Relaxed structures from a DFT study of N in place of O at the 180° domain wall on (010) in polar orthorhombic (Pca21) Hf0.5Zr0.5O2

They can include metastable forms and reference structures, such as a clean host or a free molecule. Learned potentials proposed many of the starting structures, and made any amorphous part.

The defect with the wall at one place (Hf36NO143Zr36, charge -1), relaxed in r2SCAN+rVV10:
216
Lattice="5.0325 5.3034 0 -5.0325 5.3034 0 -0.0003 -0.0012 45.9899" pbc="T T T"
O -1.266 4.18 0.02
O 3.767 4.18 0.02
O -3.803 6.368 0.017
O 1.23 6.368 0.017
Hf 0.039 2.582 1.225
Hf 0.039 7.885 1.225
Zr -2.436 5.411 1.254
Zr 2.597 5.411 1.254
O -0.765 0.824 2.31
O 1.746 1.976 2.27
O -0.765 6.127 2.31
O 1.746 7.28 2.27
O -0.826 3.508 2.816
O -0.826 8.812 2.816
O -3.345 4.589 2.865
O 1.688 4.589 2.865
Zr -2.524 2.823 3.924
Zr 2.509 2.823 3.924
Hf -0.011 5.19 3.941
Hf -0.011 10.493 3.941
O -1.235 1.497 4.958
O -3.765 6.516 4.956
O 1.267 6.516 4.956
O -1.235 6.801 4.958
O 1.252 3.873 5.285
O -1.248 4.138 5.285
O 3.784 4.138 5.285
O 1.252 9.176 5.285
Hf 0.012 2.518 6.329
Zr -2.503 5.487 6.337
Zr 2.529 5.487 6.338
Hf 0.012 7.822 6.329
O -0.699 0.76 7.344
O 1.806 1.99 7.318
O -0.699 6.064 7.344
O 1.806 7.294 7.318
O -0.712 3.42 7.996
O -3.238 4.633 8.023
O 1.794 4.633 8.023
O -0.713 8.723 7.996
Zr -2.51 2.832 9.041
Zr 2.523 2.832 9.041
Hf 0.004 5.164 9.045
Hf 0.004 10.467 9.045
O -1.231 1.466 10.036
O -3.762 6.53 10.035
O 1.271 6.53 10.035
O -1.231 6.769 10.035
O 1.253 3.881 10.394
O -1.248 4.114 10.394
O 3.784 4.114 10.393
O 1.252 9.184 10.394
Hf 0.011 2.505 11.426
Zr -2.506 5.484 11.436
Zr 2.527 5.483 11.435
Hf 0.01 7.808 11.425
O -0.696 0.752 12.433
O 1.813 1.984 12.404
O -0.694 6.053 12.432
O 1.81 7.286 12.406
O -0.703 3.409 13.089
O -3.23 4.625 13.114
O 1.803 4.627 13.115
O -0.705 8.713 13.087
Zr -2.5 2.818 14.139
Zr 2.533 2.821 14.141
Hf 0.013 5.159 14.143
Hf 0.01 10.46 14.142
O -1.221 1.468 15.142
O -3.754 6.51 15.13
O 1.282 6.508 15.142
O -1.218 6.771 15.136
O 1.253 3.859 15.476
O -1.245 4.119 15.479
O 3.785 4.122 15.476
O 1.254 9.159 15.472
Hf 0.007 2.514 16.529
Zr -2.51 5.462 16.541
Hf 0.014 7.81 16.536
Zr 2.522 5.461 16.554
O 1.758 1.94 17.522
O -0.761 6.09 17.578
O 4.271 6.1 17.587
O 1.755 7.24 17.555
O -0.754 8.743 18.134
O -0.74 3.43 18.155
O -3.279 4.573 18.157
O 1.753 4.587 18.177
Zr 2.561 2.767 19.222
Hf 0.025 5.193 19.248
Hf 0.043 10.48 19.223
Zr -2.443 2.774 19.253
O -3.671 6.402 20.265
O 1.338 6.402 20.35
O -1.152 6.876 20.328
O -1.168 1.545 20.406
O 1.213 3.723 20.497
O 3.739 4.236 20.481
O -1.316 4.261 20.479
O 1.203 9.026 20.492
Zr 2.467 5.304 21.724
Hf -0.043 7.914 21.726
Hf -0.002 2.626 21.761
Zr -2.637 5.336 21.759
N 1.21 1.509 22.989
O -1.298 3.62 22.997
O -3.834 4.181 22.996
O 1.196 4.27 22.985
O -1.233 6.296 22.966
O 1.215 6.881 22.986
O -1.32 8.923 22.951
O 3.665 6.281 23.089
Hf -4.977 5.342 24.243
Zr -2.568 7.882 24.217
Hf -0.008 5.306 24.278
Zr 2.508 7.892 24.271
O 1.245 3.727 25.482
O -1.262 4.22 25.498
O 3.799 4.249 25.507
O 1.255 9.029 25.5
O 1.128 6.401 25.615
O -1.381 6.828 25.627
O -1.399 1.564 25.697
O -3.929 6.402 25.702
Zr 2.441 5.183 26.744
Hf -0.107 8.079 26.732
Hf -0.073 2.77 26.76
Zr -2.61 5.171 26.772
O -1.797 3.372 27.828
O 0.702 4.524 27.833
O -1.816 8.662 27.807
O 0.701 9.816 27.853
O 0.704 1.871 28.432
O 0.705 7.17 28.399
O -1.803 6.018 28.453
O 3.229 6.01 28.455
Hf -0.049 5.446 29.449
Zr 2.457 7.793 29.44
Hf -0.052 0.144 29.46
Zr -2.568 7.798 29.451
O 1.204 3.839 30.512
O -1.296 4.098 30.512
O 3.734 4.095 30.511
O 1.204 9.139 30.516
O 1.175 6.488 30.846
O -1.327 1.445 30.856
O -3.854 6.49 30.858
O -1.324 6.749 30.854
Hf -0.057 2.799 31.845
Zr -2.572 5.135 31.849
Zr 2.457 5.137 31.848
Hf -0.055 8.101 31.847
O -1.845 3.331 32.875
O 0.66 4.548 32.9
O -1.847 8.634 32.873
O 0.66 9.851 32.902
O 0.649 1.904 33.558
O -1.854 5.974 33.584
O 3.177 5.973 33.585
O 0.653 7.205 33.556
Hf -0.053 0.149 34.562
Hf -0.053 5.452 34.563
Zr -2.57 7.777 34.553
Zr 2.463 7.776 34.554
O 1.206 3.843 35.595
O -1.295 4.076 35.594
O 3.738 4.076 35.594
O 1.206 9.146 35.595
O -1.313 1.427 35.955
O -3.844 6.491 35.953
O 1.189 6.491 35.953
O -1.313 6.731 35.954
Hf -0.046 2.793 36.943
Zr -2.565 5.125 36.947
Zr 2.468 5.125 36.947
Hf -0.046 8.097 36.943
O -1.836 3.325 37.965
O 0.671 4.537 37.993
O -1.836 8.628 37.965
O 0.671 9.841 37.993
O 0.657 1.893 38.644
O 0.657 7.197 38.644
O -1.848 5.967 38.67
O 3.184 5.967 38.67
Hf -0.054 0.136 39.658
Hf -0.054 5.439 39.658
Zr -2.57 7.774 39.65
Zr 2.462 7.773 39.65
O 1.207 3.819 40.703
O -1.293 4.085 40.702
O 3.739 4.085 40.702
O 1.207 9.122 40.703
O -1.308 1.441 41.032
O -3.839 6.46 41.03
O 1.194 6.46 41.03
O -1.308 6.745 41.032
Hf -0.03 2.767 42.046
Hf -0.03 8.071 42.046
Zr -2.55 5.135 42.064
Zr 2.482 5.135 42.064
O -1.728 3.368 43.123
O -1.728 8.671 43.123
O 0.785 4.449 43.172
O 0.785 9.752 43.172
O 0.724 1.83 43.678
O -1.787 5.981 43.718
O 3.245 5.981 43.718
O 0.724 7.133 43.678
Zr 2.395 2.546 44.734
Zr 2.395 7.849 44.734
Hf -0.08 5.376 44.762
Hf 4.953 5.376 44.762
O -1.271 1.59 45.971
O 1.225 3.778 45.968
O -1.271 6.893 45.971
O 1.225 9.081 45.968

The defect with the wall at one place (Hf36NO143Zr36, charge -1), relaxed in r2SCAN+rVV10:
216
Lattice="5.0325 5.3034 0 -5.0325 5.3034 0 -0.0003 -0.0012 45.9899" pbc="T T T"
O -1.284 4.173 0.041
O 3.749 4.172 0.04
O -3.826 6.358 0.027
O 1.206 6.358 0.028
Hf 0.008 2.585 1.228
Hf 0.008 7.888 1.228
Zr -2.453 5.413 1.262
Zr 2.579 5.413 1.263
O -0.792 0.837 2.318
O 1.721 1.988 2.271
O -0.792 6.141 2.318
O 1.721 7.292 2.272
O -0.855 3.519 2.821
O -0.855 8.823 2.821
O -3.376 4.601 2.87
O 1.657 4.601 2.87
Zr -2.557 2.835 3.926
Zr 2.476 2.835 3.926
Hf -0.042 5.2 3.948
Hf -0.042 10.503 3.949
O -1.27 1.51 4.963
O -3.801 6.53 4.96
O 1.232 6.531 4.96
O -1.27 6.814 4.963
O 1.218 3.887 5.29
O -1.282 4.152 5.291
O 3.75 4.152 5.291
O 1.218 9.19 5.29
Hf -0.026 2.535 6.334
Zr -2.54 5.503 6.341
Zr 2.493 5.503 6.341
Hf -0.026 7.838 6.334
O -0.737 0.778 7.348
O 1.769 2.008 7.321
O -0.737 6.081 7.348
O 1.769 7.311 7.321
O -0.753 3.437 8.001
O -3.28 4.653 8.028
O 1.753 4.653 8.028
O -0.753 8.741 8.001
Zr -2.555 2.854 9.044
Zr 2.477 2.854 9.044
Hf -0.04 5.183 9.05
Hf -0.04 10.486 9.05
O -1.278 1.486 10.037
O -3.809 6.554 10.036
O 1.223 6.554 10.036
O -1.278 6.789 10.036
O 1.207 3.906 10.4
O -1.294 4.134 10.399
O 3.738 4.134 10.399
O 1.207 9.209 10.399
Hf -0.037 2.528 11.428
Zr -2.553 5.51 11.436
Zr 2.48 5.509 11.436
Hf -0.038 7.831 11.427
O 1.772 2.015 12.4
O -0.735 6.074 12.426
O 4.297 6.074 12.427
O 1.77 7.317 12.4
O -0.75 3.431 13.096
O -3.278 4.657 13.122
O 1.756 4.659 13.124
O -0.751 8.734 13.096
Zr -2.564 2.856 14.141
Zr 2.47 2.855 14.144
Hf -0.049 5.182 14.147
Hf -0.05 10.482 14.147
O -1.285 1.481 15.118
O -3.815 6.556 15.115
O 1.218 6.558 15.122
O -1.282 6.785 15.119
O 1.193 3.911 15.489
O -1.308 4.129 15.486
O 3.725 4.129 15.49
O 1.193 9.212 15.488
Hf -0.046 2.525 16.517
Zr -2.564 5.51 16.531
Zr 2.469 5.514 16.534
Hf -0.044 7.827 16.527
O 1.774 2.022 17.469
O -0.741 6.065 17.505
O 4.297 6.066 17.504
O 1.77 7.319 17.491
O -0.755 3.424 18.182
O -3.292 4.651 18.209
O 1.749 4.66 18.219
O -0.764 8.725 18.191
Zr 2.442 2.854 19.236
Hf -0.073 5.174 19.242
Hf -0.071 10.474 19.236
Zr -2.568 2.866 19.255
O 1.19 1.27 20.142
O -1.31 1.448 20.212
O 1.188 6.584 20.207
O -1.302 6.773 20.195
O 1.175 3.939 20.581
O -1.321 4.123 20.561
O 3.705 4.113 20.595
O 1.169 9.231 20.594
Hf -0.023 2.502 21.63
Zr 2.436 5.515 21.597
Zr -2.591 5.562 21.626
Hf -0.079 7.831 21.596
N 1.76 1.989 22.582
O -0.701 6.055 22.597
O 4.231 6.066 22.629
O 1.746 7.321 22.578
O -0.753 3.429 23.299
O -3.262 4.632 23.339
O 1.772 4.697 23.336
O -0.701 8.725 23.315
Zr 2.478 2.834 24.242
Zr -2.552 2.849 24.284
Hf -0.032 5.179 24.305
Hf -0.016 10.496 24.296
O 1.209 6.548 25.349
O -1.289 6.783 25.344
O -1.29 1.501 25.354
O -3.83 6.522 25.397
O 1.229 3.885 25.686
O -1.269 4.153 25.688
O 3.794 4.186 25.703
O 1.247 9.173 25.697
Hf -0.038 2.547 26.674
Zr -2.554 5.48 26.703
Zr 2.478 5.484 26.688
Hf -0.051 7.854 26.665
O 1.627 1.931 27.807
O -0.884 6.199 27.848
O 1.624 7.237 27.789
O 4.138 6.205 27.86
O -0.779 3.506 28.318
O -0.775 8.804 28.322
O -3.296 4.633 28.381
O 1.737 4.634 28.371
Zr -2.424 2.755 29.342
Zr 2.612 2.76 29.349
Hf 0.034 5.237 29.388
Hf 0.03 10.543 29.391
O -1.316 1.52 30.64
O 1.256 3.696 30.62
O -1.315 6.822 30.638
O 1.257 8.995 30.622
O -1.24 4.229 30.665
O 3.792 4.231 30.668
O -3.863 6.405 30.713
O 1.172 6.405 30.706
Hf -0.07 2.702 31.841
Hf -0.069 8.005 31.842
Zr -2.632 5.174 31.867
Zr 2.399 5.178 31.87
O -1.778 3.303 32.916
O -1.779 8.607 32.916
O 0.733 4.453 32.958
O 0.734 9.756 32.959
O 0.757 1.787 33.48
O -1.753 5.98 33.521
O 3.28 5.98 33.522
O 0.759 7.088 33.477
Zr -2.557 7.758 34.539
Zr 2.477 7.758 34.539
Hf -0.036 0.088 34.561
Hf -0.037 5.391 34.561
O 1.206 3.781 35.612
O -1.295 4.06 35.61
O 3.737 4.06 35.61
O 1.206 9.084 35.612
O -1.313 1.405 35.938
O -3.845 6.436 35.94
O 1.188 6.436 35.939
O -1.312 6.709 35.937
Hf -0.051 2.749 36.949
Hf -0.051 8.052 36.949
Zr -2.569 5.093 36.955
Zr 2.464 5.093 36.955
O -1.829 3.292 37.977
O 0.677 4.496 38.005
O -1.829 8.596 37.977
O 0.677 9.799 38.005
O 0.666 1.85 38.641
O 0.666 7.153 38.641
O -1.84 5.939 38.668
O 3.192 5.939 38.668
Hf -0.057 0.098 39.662
Hf -0.057 5.402 39.662
Zr -2.576 7.742 39.654
Zr 2.457 7.742 39.655
O 1.198 3.785 40.709
O -1.302 4.056 40.71
O 3.73 4.056 40.71
O 1.198 9.088 40.709
O -1.317 1.411 41.035
O -3.847 6.426 41.033
O 1.185 6.426 41.033
O -1.316 6.715 41.035
Hf -0.042 2.738 42.049
Hf -0.042 8.041 42.05
Zr -2.56 5.105 42.072
Zr 2.472 5.105 42.072
O -1.737 3.34 43.13
O -1.737 8.643 43.131
O 0.775 4.417 43.181
O 0.775 9.72 43.181
O 0.711 1.796 43.678
O -1.802 5.952 43.725
O 3.231 5.952 43.725
O 0.711 7.099 43.678
Zr 2.369 2.527 44.734
Zr 2.369 7.83 44.734
Hf -0.092 5.353 44.77
Hf 4.94 5.353 44.77
O -1.291 1.582 45.97
O 1.202 3.767 45.959
O -1.291 6.885 45.97
O 1.202 9.07 45.96
